Relaxed structures from a DFT study of the aqueous equilibrium [Ru(SO4)(H2O)5]⁺ + SO4²⁻ ⇌ [Ru(SO4)2(H2O)4]⁻ + H2O; ligand, in any protonation state: sulfate

They can include metastable forms and fragments. Learned potentials proposed many of the starting structures.

A dissolved species (8 H, 12 O, 1 Ru and 2 S atoms, charge -1, doublet), relaxed in B3LYP-D4 in a continuum of water:
23
pbc="F F F"
Ru 0 0 0
O 1.537 -1.213 0.513
S 1.336 -2.526 1.319
O 2.652 -3.112 1.513
O 0.439 -3.393 0.522
O 0.686 -2.142 2.594
O -0.439 3.393 -0.522
S -1.336 2.526 -1.319
O -1.537 1.214 -0.513
O -0.686 2.142 -2.594
O -2.652 3.112 -1.513
O 0.607 -0.05 -1.975
O -1.288 -1.61 -0.336
O -0.607 0.049 1.975
O 1.288 1.61 0.336
H -0.309 0.838 2.462
H 0.806 2.446 0.07
H 0.309 -0.838 -2.462
H -2.096 -1.571 0.203
H -0.2 -0.75 2.426
H 0.2 0.75 -2.426
H -0.806 -2.446 -0.07
H 2.096 1.571 -0.204

A dissolved species (8 H, 12 O, 1 Ru and 2 S atoms, charge -1, doublet), relaxed in B3LYP-D4 in a continuum of water:
23
pbc="F F F"
Ru -0.302 0.014 0.012
O 0.838 -1.643 -0.048
S 0.682 -2.734 -1.145
O -0.708 -3.235 -1.038
O 0.895 -2.077 -2.453
O 1.674 -3.758 -0.863
O 0.523 3.155 1.109
S 1.679 2.238 0.985
O 1.303 1.212 -0.126
O 2.888 2.91 0.539
O 1.875 1.476 2.237
O -0.454 0.139 -2.081
O -1.996 -1.194 -0.016
O -0.188 -0.152 2.097
O -1.485 1.704 0.247
H -1.893 2.031 -0.573
H -1.721 -2.077 -0.404
H -0.971 0.208 2.55
H 0.07 -0.626 -2.457
H -0.039 0.949 -2.426
H -2.37 -1.375 0.864
H -0.889 2.433 0.594
H 0.588 0.401 2.396

A dissolved species (8 H, 12 O, 1 Ru and 2 S atoms, charge -1, doublet), relaxed in B3LYP-D4 in a continuum of water:
23
pbc="F F F"
Ru 0.051 -0.327 -0.091
O 1.03 1.388 -0.444
S 1.269 1.946 -1.879
O -0.057 2.115 -2.511
O 1.985 3.2 -1.724
O 2.058 0.917 -2.595
O -1.982 -1.179 2.544
S -1.637 0.261 2.486
O -1.378 0.585 0.984
O -2.726 1.12 2.915
O -0.377 0.522 3.214
O 1.334 -0.595 1.553
O -1.221 -0.123 -1.754
O 1.403 -1.293 -1.343
O -0.825 -2.148 0.398
H 2.176 -0.124 1.429
H 0.889 -0.169 2.338
H -2.152 -0.044 -1.483
H -0.984 0.743 -2.191
H 2.15 -1.707 -0.877
H 1.788 -0.599 -1.956
H -1.458 -2.478 -0.263
H -1.337 -2.01 1.25

A dissolved species (6 H, 11 O, 1 Ru and 2 S atoms, charge -1, doublet), relaxed in B3LYP-D4 in a continuum of water:
20
pbc="F F F"
Ru -0.259 -0.25 0.273
O -2.096 0.607 0.386
S -1.914 1.283 1.776
O -0.489 0.788 2.073
O -1.958 2.725 1.645
O -2.864 0.743 2.727
O 2.524 0.614 -1.546
S 1.329 1.437 -1.838
O 0.458 1.424 -0.543
O 1.651 2.829 -2.1
O 0.52 0.822 -2.91
O -0.972 -1.942 1.245
O 1.684 -1.041 0.317
O -0.422 -1.252 -1.576
H -0.995 -1.917 2.218
H -0.572 -2.792 0.992
H 2.137 -0.914 1.168
H 2.209 -0.532 -0.367
H 0.168 -2.022 -1.655
H -0.139 -0.611 -2.287

A dissolved species (6 H, 11 O, 1 Ru and 2 S atoms, charge -1, doublet), relaxed in B3LYP-D4 in a continuum of water:
20
pbc="F F F"
Ru -0.237 0.365 0.063
O -1.505 0.121 1.706
S -2.733 -0.303 0.885
O -2.09 -0.215 -0.531
O -3.803 0.668 1.01
O -3.126 -1.666 1.179
O 1.611 -3.551 0.024
S 1.603 -2.142 -0.328
O 0.286 -1.549 0.263
O 1.562 -1.915 -1.788
O 2.716 -1.386 0.288
O -0.782 2.37 0.014
O 1.62 0.938 0.859
O 0.713 0.583 -1.807
H 2.233 0.157 0.736
H -1.697 2.625 0.226
H 1.101 -0.305 -2.046
H 1.46 1.207 -1.791
H -0.522 2.876 -0.776
H 1.59 1.122 1.813

A dissolved species (6 H, 11 O, 1 Ru and 2 S atoms, charge -1, doublet), relaxed in B3LYP-D4 in a continuum of water:
20
pbc="F F F"
Ru -0.255 -0.217 0.306
O -2.115 0.605 0.517
S -1.858 1.305 1.877
O -0.41 0.823 2.097
O -1.916 2.745 1.73
O -2.742 0.775 2.896
O 2.559 0.839 -1.413
S 1.305 1.52 -1.798
O 0.37 1.467 -0.546
O 1.496 2.926 -2.104
O 0.613 0.785 -2.878
O -0.904 -1.923 1.295
O 1.729 -0.954 0.341
O -0.456 -1.221 -1.543
H -1.026 -1.87 2.26
H -0.421 -2.748 1.115
H 2.247 -0.38 -0.294
H 1.805 -1.861 -0.002
H 0.092 -2.022 -1.613
H -0.113 -0.596 -2.243

A dissolved species (8 H, 12 O, 1 Ru and 2 S atoms, charge -1, doublet), relaxed in B3LYP-D4 in a continuum of water:
23
pbc="F F F"
Ru -0.237 0.013 -0.111
O 0.455 -0.595 1.68
S -0.009 0.042 3.02
O -1.478 -0.142 3.085
O 0.33 1.481 2.962
O 0.693 -0.658 4.082
O 1.626 0.484 -0.714
S 2.294 -0.162 -1.961
O 2.342 -1.622 -1.724
O 1.417 0.148 -3.114
O 3.615 0.43 -2.082
O -0.4 2.009 0.496
O -0.942 0.472 -2.011
O -0.053 -1.985 -0.706
O -2.177 -0.308 0.563
H -0.13 2.054 1.458
H -1.311 2.346 0.45
H -1.313 1.367 -2.104
H -0.161 0.406 -2.636
H -0.704 -2.242 -1.381
H 0.849 -2.092 -1.128
H -2.145 -0.281 1.565
H -2.56 -1.165 0.309

A dissolved species (8 H, 12 O, 1 Ru and 2 S atoms, charge -1, doublet), relaxed in B3LYP-D4 in a continuum of water:
23
pbc="F F F"
Ru -0.015 0.02 -0.006
O -1.62 -0.903 0.783
S -2.055 -0.745 2.27
O -2.358 0.689 2.471
O -3.216 -1.597 2.461
O -0.9 -1.156 3.099
O 2.003 -0.435 -2.753
S 1.895 0.977 -2.322
O 1.58 0.958 -0.797
O 0.747 1.639 -2.981
O 3.138 1.712 -2.486
O 0.393 -1.702 -1.111
O 1.174 -0.565 1.606
O -0.436 1.788 1.035
O -1.253 0.66 -1.569
H 1.041 -1.431 -1.826
H -0.669 1.109 -2.246
H 0.543 -0.859 2.327
H -1.198 1.593 1.655
H 0.306 2.059 1.603
H 1.743 -1.329 1.408
H -1.673 -0.085 -2.032
H 0.83 -2.397 -0.59

A dissolved species (8 H, 12 O, 1 Ru and 2 S atoms, charge -1, doublet), relaxed in B3LYP-D4 in a continuum of water:
23
pbc="F F F"
Ru 0.132 -0.027 -0.226
O -0.305 1.489 1.056
S -1.027 2.782 0.602
O -0.171 3.395 -0.443
O -2.332 2.384 0.028
O -1.165 3.626 1.777
O -0.944 -1.311 0.866
S -0.447 -2.737 1.256
O 0.855 -2.572 1.936
O -1.466 -3.308 2.119
O -0.287 -3.482 -0.012
O 1.116 1.343 -1.413
O 0.711 -1.572 -1.538
O -1.613 0.265 -1.338
O 1.862 -0.385 0.888
H 0.768 2.259 -1.188
H 2.086 1.357 -1.335
H 0.373 -2.431 -1.151
H 1.678 -1.671 -1.581
H -2.077 1.072 -0.972
H -1.453 0.433 -2.282
H 2.022 0.314 1.546
H 1.683 -1.223 1.406

A dissolved species (6 H, 11 O, 1 Ru and 2 S atoms, charge -1, doublet), relaxed in B3LYP-D4 in a continuum of water:
20
pbc="F F F"
Ru 0.088 -0.011 0.378
O -1.55 2.513 -2.785
S -0.749 1.384 -2.343
O -0.821 1.362 -0.788
O -1.288 0.083 -2.8
O 0.678 1.517 -2.71
O -1.352 -0.133 1.902
S -0.653 -1.262 2.673
O 0.565 -1.46 1.72
O -1.459 -2.464 2.705
O -0.203 -0.807 3.974
O 1.753 -0.07 -0.91
O 0.996 1.495 1.456
O -0.862 -1.496 -0.741
H -1.085 -1.081 -1.627
H 0.766 1.584 2.398
H 1.921 -0.959 -1.265
H -0.272 -2.246 -0.931
H 1.967 1.536 1.393
H 1.559 0.514 -1.699

A dissolved species (8 H, 12 O, 1 Ru and 2 S atoms, charge -1, doublet), relaxed in B3LYP-D4 in a continuum of water:
23
pbc="F F F"
Ru -0.304 -0.316 0.188
O -0.241 0.593 -1.694
S 0.361 0.05 -2.948
O 1.618 -0.631 -2.713
O -0.605 -1.148 -3.39
O 0.347 1.049 -3.983
O 1.239 0.952 0.757
S 1.194 1.79 2.045
O -0.021 2.64 1.979
O 2.415 2.583 2.106
O 1.089 0.836 3.179
O -1.747 1.127 0.695
O 1.144 -1.755 -0.302
O -0.366 -1.084 2.138
O -1.733 -1.523 -0.316
H -1.504 -2.033 -1.112
H -1.264 1.822 1.232
H 0.156 -0.446 2.713
H 1.598 -1.511 -1.142
H -2.439 0.768 1.277
H 1.837 -1.844 0.375
H -1.269 -1.095 2.5
H -1.507 -0.825 -3.584

A dissolved species (6 H, 11 O, 1 Ru and 2 S atoms, charge -1, doublet), relaxed in B3LYP-D4 in a continuum of water:
20
pbc="F F F"
Ru 0.163 -0.007 0.35
O -2.205 2.406 -2.412
S -1.281 1.319 -2.141
O -1.027 1.313 -0.605
O -1.844 -0.01 -2.473
O 0.032 1.508 -2.796
O -0.909 -0.163 2.152
S -0.003 -1.24 2.766
O 0.977 -1.415 1.567
O -0.724 -2.473 3.003
O 0.706 -0.73 3.923
O 1.514 -0.029 -1.263
O 1.216 1.557 1.188
O -0.95 -1.539 -0.528
H -1.364 -1.147 -1.354
H 1.169 1.677 2.153
H 1.624 -0.917 -1.645
H -0.392 -2.278 -0.827
H 2.155 1.624 0.936
H 1.14 0.543 -1.994

A dissolved species (6 H, 11 O, 1 Ru and 2 S atoms, charge -1, doublet), relaxed in B3LYP-D4 in a continuum of water:
20
pbc="F F F"
Ru -0.058 -0.33 0.138
O -0.982 3.024 -2.501
S -0.067 2.293 -1.642
O -0.851 1.072 -1.081
O 1.103 1.759 -2.374
O 0.369 3.084 -0.468
O -1.616 -0.454 1.537
S -0.937 -1.51 2.424
O 0.408 -1.619 1.649
O -1.652 -2.77 2.383
O -0.7 -1.001 3.759
O 1.658 -0.439 -1.061
O 0.892 1.159 1.235
O -1.032 -1.781 -0.977
H -0.561 -2.627 -1.074
H 1.853 1.014 1.297
H 1.702 -1.242 -1.608
H -1.936 -1.997 -0.686
H 0.774 2.026 0.742
H 1.632 0.339 -1.691

A dissolved species (8 H, 12 O, 1 Ru and 2 S atoms, charge -1, doublet), relaxed in B3LYP-D4 in a continuum of water:
23
pbc="F F F"
Ru -0.189 0.115 0.008
O 0.669 -1.293 1.166
S 0.972 -1.072 2.676
O -0.319 -0.758 3.328
O 1.566 -2.304 3.168
O 1.895 0.082 2.767
O 1.383 0.063 -1.255
S 1.236 -0.26 -2.769
O 0.65 -1.617 -2.867
O 2.568 -0.183 -3.344
O 0.309 0.747 -3.332
O 0.792 1.66 0.992
O -1.779 0.252 1.38
O -1.148 -1.447 -0.973
O -1.128 1.504 -1.262
H -2.024 -1.204 -1.322
H -2.094 1.403 -1.316
H -2.121 1.154 1.497
H 1.331 1.262 1.737
H 0.184 2.303 1.398
H -0.587 -1.709 -1.762
H -0.763 1.336 -2.178
H -1.405 -0.035 2.263

A dissolved species (8 H, 12 O, 1 Ru and 2 S atoms, charge -1, quartet), relaxed in B3LYP-D4 in a continuum of water:
23
pbc="F F F"
Ru -0.165 0.073 -0.073
O 1.107 -1.421 -0.478
S 0.798 -2.686 -1.346
O -0.453 -3.278 -0.82
O 0.619 -2.201 -2.724
O 1.938 -3.573 -1.192
O 2.946 2.975 0.838
S 1.686 2.334 1.176
O 1.491 1.18 0.135
O 1.697 1.698 2.503
O 0.531 3.249 1.033
O -0.25 0.404 -2.476
O -1.812 -1.163 -0.258
O -0.104 -0.353 2.301
O -1.383 1.718 0.237
H -0.846 2.466 0.638
H -1.52 -2.111 -0.426
H -0.957 -0.144 2.715
H -1.167 0.518 -2.773
H 0.02 -0.492 -2.791
H -2.48 -1.143 0.449
H -2.217 1.603 0.722
H 0.521 0.347 2.609

A dissolved species (6 H, 11 O, 1 Ru and 2 S atoms, charge -1, quartet), relaxed in B3LYP-D4 in a continuum of water:
20
pbc="F F F"
Ru -0.392 -0.099 -0.014
O -1.316 -1.727 0.768
S -2.339 -1.937 -0.391
O -1.883 -0.731 -1.259
O -3.688 -1.748 0.085
O -2.088 -3.183 -1.073
O 1.077 0.062 1.357
S 2.494 0.687 1.158
O 3.11 0.736 2.474
O 2.293 2.036 0.578
O 3.208 -0.192 0.216
O 0.225 1.669 -0.929
O 1.233 -1.3 -1.311
O -1.83 1.372 1.267
H 1.072 2.007 -0.505
H 0.331 1.66 -1.895
H 1.24 -1.003 -2.236
H 2.088 -0.996 -0.92
H -2.492 1.808 0.706
H -2.345 0.877 1.926

A dissolved species (4 H, 10 O, 1 Ru and 2 S atoms, charge -1, quartet), relaxed in B3LYP-D4 in a continuum of water:
17
pbc="F F F"
Ru -0.004 -0.001 -0.004
O -0.251 -1.213 -1.631
S 1.246 -1.596 -1.815
O 1.444 -3.008 -1.584
O 1.752 -1.098 -3.071
O 1.793 -0.761 -0.624
O -1.801 0.761 0.614
S -1.253 1.593 1.807
O 0.243 1.206 1.625
O -1.446 3.006 1.577
O -1.764 1.096 3.061
O 0.322 1.872 -1.512
O -0.325 -1.875 1.508
H 0.508 -2.091 1.961
H 0.631 2.66 -1.036
H -0.525 2.137 -1.911
H -0.57 -2.687 1.034

A dissolved species (4 H, 10 O, 1 Ru and 2 S atoms, charge -1, quartet), relaxed in B3LYP-D4 in a continuum of water:
17
pbc="F F F"
Ru -0.534 0.38 -0.276
O -0.705 2.385 -0.11
S -0.684 2.707 -1.64
O -0.588 1.225 -2.118
O -1.93 3.3 -2.05
O 0.508 3.436 -1.992
O -0.47 -0.092 1.661
S 0.113 -1.406 2.294
O -0.576 -2.536 1.63
O -0.172 -1.333 3.715
O 1.551 -1.4 1.983
O 1.749 0.06 -0.301
O -0.928 -1.592 -0.751
H 1.918 -0.517 0.487
H 2.041 -0.443 -1.079
H -0.836 -2.188 0.054
H -0.457 -1.986 -1.505

A dissolved species (8 H, 12 O, 1 Ru and 2 S atoms, charge -1, quartet), relaxed in B3LYP-D4 in a continuum of water:
23
pbc="F F F"
Ru 0.119 0.049 0.002
O 0.388 0.021 1.994
S -0.333 0.951 3.024
O -1.748 0.543 3.032
O -0.184 2.341 2.535
O 0.331 0.735 4.299
O -0.221 0.079 -1.977
S 0.3 -0.983 -3.002
O -0.129 -2.308 -2.5
O 1.768 -0.867 -3.011
O -0.31 -0.649 -4.278
O 0.269 -2.007 0.039
O 0.006 2.104 -0.027
O -2.248 -0.161 0.441
O 2.459 0.15 -0.557
H -0.159 -2.504 0.758
H 0.046 -2.401 -0.856
H -0.563 2.544 -0.682
H -0.164 2.456 0.897
H -2.301 0.097 1.394
H -2.741 0.52 -0.044
H 2.447 -0.235 -1.466
H 2.968 -0.473 -0.014

A dissolved species (6 H, 11 O, 1 Ru and 2 S atoms, charge -1, quartet), relaxed in B3LYP-D4 in a continuum of water:
20
pbc="F F F"
Ru -0.608 -0.276 0.43
O -0.275 1.565 1.091
S 0.974 2.037 1.923
O 0.711 3.416 2.289
O 2.131 1.871 1.034
O 1.059 1.143 3.1
O -1.493 0.566 -1.137
S -1.389 0.045 -2.618
O -1.834 -1.367 -2.602
O 0.028 0.157 -2.99
O -2.266 0.896 -3.402
O 0.155 -1.083 2.16
O 1.447 -0.223 -0.652
O -1.134 -2.137 -0.251
H 0.589 -0.367 2.721
H 0.757 -1.844 2.082
H 1.891 0.566 -0.261
H 1.198 0.005 -1.579
H -0.511 -2.874 -0.125
H -1.429 -2.094 -1.215

A dissolved species (6 H, 11 O, 1 Ru and 2 S atoms, charge -1, quartet), relaxed in B3LYP-D4 in a continuum of water:
20
pbc="F F F"
Ru -0.145 0.36 -0.206
O 0.15 2.306 -0.742
S -1.355 2.689 -0.844
O -1.719 2.991 -2.206
O -1.688 3.699 0.129
O -1.929 1.304 -0.413
O -0.869 -1.433 0.373
S -0.133 -2.496 1.249
O 1.162 -2.778 0.588
O 0.069 -1.873 2.568
O -0.999 -3.664 1.292
O 1.807 -0.353 -0.048
O -0.13 -0.318 -2.518
O -0.026 0.846 2.156
H 1.828 -1.344 0.097
H 0.14 -1.247 -2.605
H 0.058 -0.068 2.52
H 0.807 1.294 2.374
H 2.451 -0.099 -0.73
H 0.521 0.185 -3.034

A dissolved species (8 H, 12 O, 1 Ru and 2 S atoms, charge -1, quartet), relaxed in B3LYP-D4 in a continuum of water:
23
pbc="F F F"
Ru -0.68 -0.252 -0.604
O 0.895 -0.389 -1.932
S 2.279 0.212 -1.775
O 2.832 -0.411 -0.43
O 2.207 1.646 -1.618
O 3.148 -0.286 -2.809
O 0.678 -0.031 0.957
S 0.447 0.758 2.285
O 0.366 2.18 1.916
O -0.838 0.273 2.834
O 1.577 0.455 3.148
O -0.344 -2.637 -0.147
O -0.789 2.185 -0.58
O -1.929 -0.436 -2.043
O -2.286 -0.269 0.733
H -1.487 -0.506 -2.907
H -0.151 -2.76 0.797
H -2.856 -1.056 0.732
H -1.719 2.453 -0.516
H 2.149 -0.264 0.297
H -0.399 2.392 0.303
H -1.161 -3.14 -0.302
H -1.94 -0.116 1.661

A dissolved species (2 H, 9 O, 1 Ru and 2 S atoms, charge -1, quartet), relaxed in B3LYP-D4 in a continuum of water:
14
pbc="F F F"
Ru -0.24 -0.097 -0.294
O 0.416 1.531 -1.315
S 1.635 0.849 -2.009
O 1.39 -0.57 -1.41
O 1.471 0.838 -3.441
O 2.875 1.401 -1.522
O -2.041 0.306 0.552
S -2.36 -1.143 1.033
O -1.062 -1.792 0.462
O -2.377 -1.212 2.472
O -3.528 -1.66 0.366
O 0.916 0.357 1.663
H 1.768 -0.11 1.704
H 1.136 1.302 1.742

A dissolved species (6 H, 11 O, 1 Ru and 2 S atoms, charge -1, quartet), relaxed in B3LYP-D4 in a continuum of water:
20
pbc="F F F"
Ru 0.127 0.162 -0.346
O -1.295 0.473 1.049
S -1.673 -0.462 2.242
O -1.923 -1.807 1.672
O -0.507 -0.478 3.143
O -2.86 0.111 2.853
O 1.7 0.299 -1.64
S 1.705 1.85 -1.75
O 0.502 2.106 -0.79
O 1.379 2.273 -3.09
O 2.921 2.399 -1.201
O -0.188 -1.896 -0.245
O 1.63 0.005 1.517
O -1.544 0.061 -2.101
H -0.847 -2.117 0.481
H -1.726 0.936 -2.481
H 1.02 -0.215 2.263
H 2.228 -0.754 1.428
H -1.239 -0.479 -2.849
H 0.592 -2.468 -0.155

A dissolved species (8 H, 12 O, 1 Ru and 2 S atoms, charge -1, quartet), relaxed in B3LYP-D4 in a continuum of water:
23
pbc="F F F"
Ru 0.633 -0.244 -0.773
O 0.65 0.144 1.192
S -0.013 1.205 2.102
O -0.095 2.461 1.342
O -1.368 0.694 2.431
O 0.813 1.302 3.295
O -1.378 0.296 -0.959
S -2.643 -0.407 -0.543
O -3.177 0.432 0.666
O -2.364 -1.758 -0.079
O -3.654 -0.295 -1.564
O 2.721 -0.665 -0.665
O 0.65 -0.679 -2.611
O 1.037 2.157 -1.106
O 0.264 -2.595 -0.118
H -2.452 0.55 1.39
H 3.292 0.105 -0.497
H 2.977 -1.343 -0.015
H 1.527 -0.917 -2.96
H 1.989 2.338 -1.064
H 0.674 2.474 -0.244
H 0.624 -2.725 0.774
H -0.707 -2.529 0.004

A dissolved species (4 H, 10 O, 1 Ru and 2 S atoms, charge -1, quartet), relaxed in B3LYP-D4 in a continuum of water:
17
pbc="F F F"
Ru 0.001 0 -0.002
O -1.204 -1.177 -1.163
S -2.115 -1.703 -0.019
O -1.42 -0.928 1.136
O -1.954 -3.128 0.15
O -3.475 -1.252 -0.194
O 1.421 0.933 -1.141
S 2.119 1.702 0.016
O 1.209 1.171 1.16
O 3.478 1.249 0.187
O 1.958 3.127 -0.146
O 1.539 -1.852 0.329
O -1.536 1.848 -0.355
H -1.291 2.358 -1.145
H 1.412 -2.528 -0.357
H -1.492 2.486 0.378
H 1.349 -2.307 1.167

A dissolved species (6 H, 11 O, 1 Ru and 2 S atoms, charge -1, quartet), relaxed in B3LYP-D4 in a continuum of water:
20
pbc="F F F"
Ru 0.225 0.235 -0.317
O -1.21 0.51 1.075
S -1.654 -0.503 2.177
O -1.98 -1.774 1.49
O -0.498 -0.667 3.075
O -2.811 0.085 2.834
O 1.732 0.404 -1.679
S 1.803 1.959 -1.67
O 0.709 2.188 -0.582
O 1.382 2.501 -2.939
O 3.089 2.407 -1.196
O -0.048 -1.832 -0.228
O 1.711 -0.014 1.57
O -1.443 0.296 -2.052
H -0.064 -2.325 -1.065
H -1.199 -0.269 -2.805
H 1.074 -0.3 2.268
H 2.312 -0.766 1.439
H -2.281 -0.069 -1.722
H -0.849 -2.068 0.328

A dissolved species (6 H, 11 O, 1 Ru and 2 S atoms, charge -1, quartet), relaxed in B3LYP-D4 in a continuum of water:
20
pbc="F F F"
Ru 0.335 0.096 0.205
O 2.244 0.101 -0.481
S 2.914 -0.431 0.824
O 1.611 -0.551 1.663
O 3.503 -1.729 0.603
O 3.795 0.566 1.38
O -0.575 0.573 -1.532
S -2.026 0.2 -1.972
O -2.931 0.63 -0.881
O -2.049 -1.264 -2.134
O -2.277 0.914 -3.213
O -0.157 -2.178 -0.394
O 0.521 2.435 0.815
O -1.483 0.196 1.216
H -1.707 -0.538 1.814
H 0.63 2.546 1.774
H -0.525 -2.669 0.358
H -2.239 0.341 0.57
H 1.316 2.834 0.424
H -0.9 -2.072 -1.038

A dissolved species (8 H, 12 O, 1 Ru and 2 S atoms, charge -1, quartet), relaxed in B3LYP-D4 in a continuum of water:
23
pbc="F F F"
Ru 0.068 -0.513 -0.8
O -0.062 1.4 0
S -1.168 2.005 0.824
O -2.457 1.488 0.394
O -0.889 1.497 2.28
O -1.061 3.441 0.85
O 1.814 -0.801 0.159
S 2.091 -0.48 1.654
O 2.915 -1.568 2.163
O 0.765 -0.452 2.353
O 2.733 0.828 1.717
O -1.301 -1.593 1.009
O 1.302 0.736 -2.565
O -1.774 -0.168 -1.782
O 0.182 -2.205 -1.656
H -0.197 0.732 2.313
H -1.308 -2.544 0.821
H -0.637 -1.471 1.72
H 1.285 0.217 -3.386
H 0.823 1.552 -2.781
H -1.739 0.19 -2.686
H -2.328 0.439 -1.244
H 0.944 -2.731 -1.356

A dissolved species (4 H, 10 O, 1 Ru and 2 S atoms, charge -1, quartet), relaxed in B3LYP-D4 in a continuum of water:
17
pbc="F F F"
Ru 0.121 -0.039 0.704
O 1.149 -1.508 1.65
S -0.038 -2.044 2.508
O -1.088 -0.998 2.008
O 0.223 -1.868 3.913
O -0.407 -3.374 2.096
O -1.19 1.256 -0.058
S -1.088 2.004 -1.436
O -2.218 2.912 -1.488
O 0.213 2.709 -1.437
O -1.13 0.956 -2.469
O -0.16 -1.263 -1.231
O 1.679 1.066 -0.083
H 1.341 1.798 -0.685
H 0.684 -1.593 -1.583
H -0.499 -0.602 -1.886
H 2.404 0.588 -0.522

A dissolved species (6 H, 11 O, 1 Ru and 2 S atoms, charge -1, quartet), relaxed in B3LYP-D4 in a continuum of water:
20
pbc="F F F"
Ru 0.416 -0.002 0.166
O 2.283 -0.231 -0.598
S 2.996 -0.549 0.752
O 1.725 -0.502 1.649
O 3.553 -1.879 0.728
O 3.914 0.506 1.105
O -0.526 0.414 -1.569
S -2.031 0.161 -1.899
O -2.823 0.823 -0.836
O -2.22 -1.3 -1.868
O -2.268 0.744 -3.21
O -0.192 -2.295 -0.295
O 0.75 2.35 0.56
O -1.383 0.143 1.206
H -2.116 0.508 0.626
H -0.021 2.859 0.259
H -0.989 -2.157 -0.861
H -1.382 0.592 2.068
H 0.829 2.549 1.509
H -0.514 -2.733 0.509

A dissolved species (8 H, 12 O, 1 Ru and 2 S atoms, charge -1, quartet), relaxed in B3LYP-D4 in a continuum of water:
23
pbc="F F F"
Ru -0.131 0.043 0.005
O 1.136 -0.933 1.217
S 1.096 -0.96 2.78
O 1.483 0.391 3.22
O -0.296 -1.271 3.18
O 2.034 -1.99 3.194
O 1.397 0.024 -1.295
S 1.295 0.116 -2.853
O 0.698 -1.155 -3.297
O 2.652 0.311 -3.337
O 0.41 1.259 -3.171
O 0.543 2.011 1.219
O -1.717 -0.215 1.311
O -0.923 -1.877 -1.211
O -1.273 1.269 -1.215
H -1.867 -1.799 -1.424
H -2.22 1.079 -1.321
H -2.341 0.518 1.451
H -0.223 2.544 1.49
H 0.914 1.631 2.052
H -0.446 -1.794 -2.073
H -0.836 1.37 -2.113
H -1.389 -0.57 2.191

A dissolved species (8 H, 12 O, 1 Ru and 2 S atoms, charge -1, quartet), relaxed in B3LYP-D4 in a continuum of water:
23
pbc="F F F"
Ru 0.105 -0.044 0.058
O -2.488 -3.382 -1.259
S -1.286 -2.825 -0.698
O -1.29 -1.314 -0.821
O -1.344 -3.107 0.844
O -0.037 -3.36 -1.218
O 2.599 3.184 1.598
S 1.364 2.733 0.975
O 1.423 1.171 0.97
O 0.163 3.108 1.74
O 1.252 3.167 -0.436
O 0.206 -1.274 1.556
O -0.024 1.228 -1.607
O 1.809 -1.245 -1.22
O -1.724 1.258 1.033
H -1.225 2.046 1.356
H -0.901 1.36 -2.004
H 0.737 -0.993 2.319
H 1.362 -2.104 -1.381
H 0.367 2.116 -1.364
H 1.919 -0.844 -2.097
H -0.685 -2.47 1.327
H -2.302 1.59 0.328

A dissolved species (6 H, 11 O, 1 Ru and 2 S atoms, charge -1, quartet), relaxed in B3LYP-D4 in a continuum of water:
20
pbc="F F F"
Ru 0.742 -0.856 -0.821
O 0.847 0.679 3.543
S 0.078 0.305 2.378
O 0.805 0.511 1.105
O -1.128 1.323 2.354
O -0.494 -1.045 2.446
O -0.765 2.113 -1.484
S -1.815 1.104 -1.239
O -1.116 -0.283 -1.263
O -2.835 1.077 -2.272
O -2.402 1.259 0.106
O 2.489 -1.535 -0.57
O -0.052 -2.448 0.261
O 1.449 0.785 -1.887
H -1.62 1.291 1.463
H 3.205 -0.999 -0.953
H -0.237 -2.126 1.187
H 0.488 -3.255 0.315
H 0.725 1.478 -1.841
H 1.637 0.622 -2.828

A dissolved species (8 H, 12 O, 1 Ru and 2 S atoms, charge -1, quartet), relaxed in B3LYP-D4 in a continuum of water:
23
pbc="F F F"
Ru 0.095 -0.053 0.071
O -2.981 -3.084 -0.906
S -1.709 -2.656 -0.389
O -1.478 -1.188 -0.686
O -1.813 -2.745 1.173
O -0.557 -3.433 -0.819
O 3.042 2.91 1.315
S 1.771 2.585 0.687
O 1.574 1.046 0.877
O 0.624 3.242 1.337
O 1.776 2.844 -0.77
O -0.004 -1.102 1.701
O 0.185 1.019 -1.734
O 1.587 -1.637 -1.041
O -1.514 1.621 0.834
H -0.902 2.362 1.063
H -0.653 1.251 -2.167
H 0.567 -0.822 2.436
H 1.015 -2.431 -1.113
H 0.724 1.85 -1.591
H 1.754 -1.355 -1.955
H -1.064 -2.164 1.593
H -2.04 1.942 0.084

A dissolved species with 12 outer waters (32 H, 24 O, 1 Ru and 2 S atoms, charge -1, doublet), relaxed in B3LYP-D4 in a continuum of water:
59
pbc="F F F"
Ru -0.167 0.212 0.424
O 1.231 -1.254 0.308
S 1.366 -2.206 -0.906
O 0.046 -2.856 -1.094
O 1.691 -1.377 -2.082
O 2.415 -3.159 -0.576
O 0.174 3.324 1.829
S 1.464 2.711 1.448
O 1.171 1.718 0.29
O 2.412 3.678 0.912
O 2.011 1.918 2.566
O -0.345 0.364 -1.653
O -1.599 -1.262 0.411
O 0.055 0.044 2.509
O -1.632 1.617 0.755
H -2.118 1.98 -0.046
H -1.309 -1.949 -0.232
H -0.734 0.306 3.012
H 0.379 -0.151 -2.083
H -0.271 1.325 -1.994
H -1.698 -1.745 1.3
H -1.222 2.376 1.234
H 0.79 0.637 2.807
O 1.704 -5.144 1.37
H 0.79 -5.299 1.037
H 2.091 -4.567 0.681
O 1.114 4.776 -1.45
H 0.347 5.119 -0.938
H 1.71 4.432 -0.756
O -2.913 2.474 -1.39
H -3.152 1.614 -1.811
H -3.743 2.957 -1.259
O -1.063 5.286 0.233
H -0.674 4.624 0.844
H -1.815 4.828 -0.173
O -0.862 -5.133 0.245
H -1.499 -4.831 0.91
H -0.597 -4.318 -0.234
O -0.393 2.764 -2.571
H -1.293 2.956 -2.237
H 0.199 3.444 -2.162
O 0.985 -2.854 2.792
H 1.162 -2.207 2.083
H 1.263 -3.716 2.402
O -1.704 -2.515 2.68
H -0.739 -2.734 2.787
H -2.163 -3.368 2.63
O 4.122 0.153 1.474
H 3.442 0.697 1.914
H 3.942 0.281 0.519
O 3.345 0.804 -1.244
H 2.92 0.019 -1.642
H 2.597 1.253 -0.801
O -1.663 -2.65 -3.351
H -2.199 -1.86 -3.15
H -1.038 -2.707 -2.601
O -2.962 -0.153 -2.323
H -3.36 -0.617 -1.57
H -2.012 -0.062 -2.079
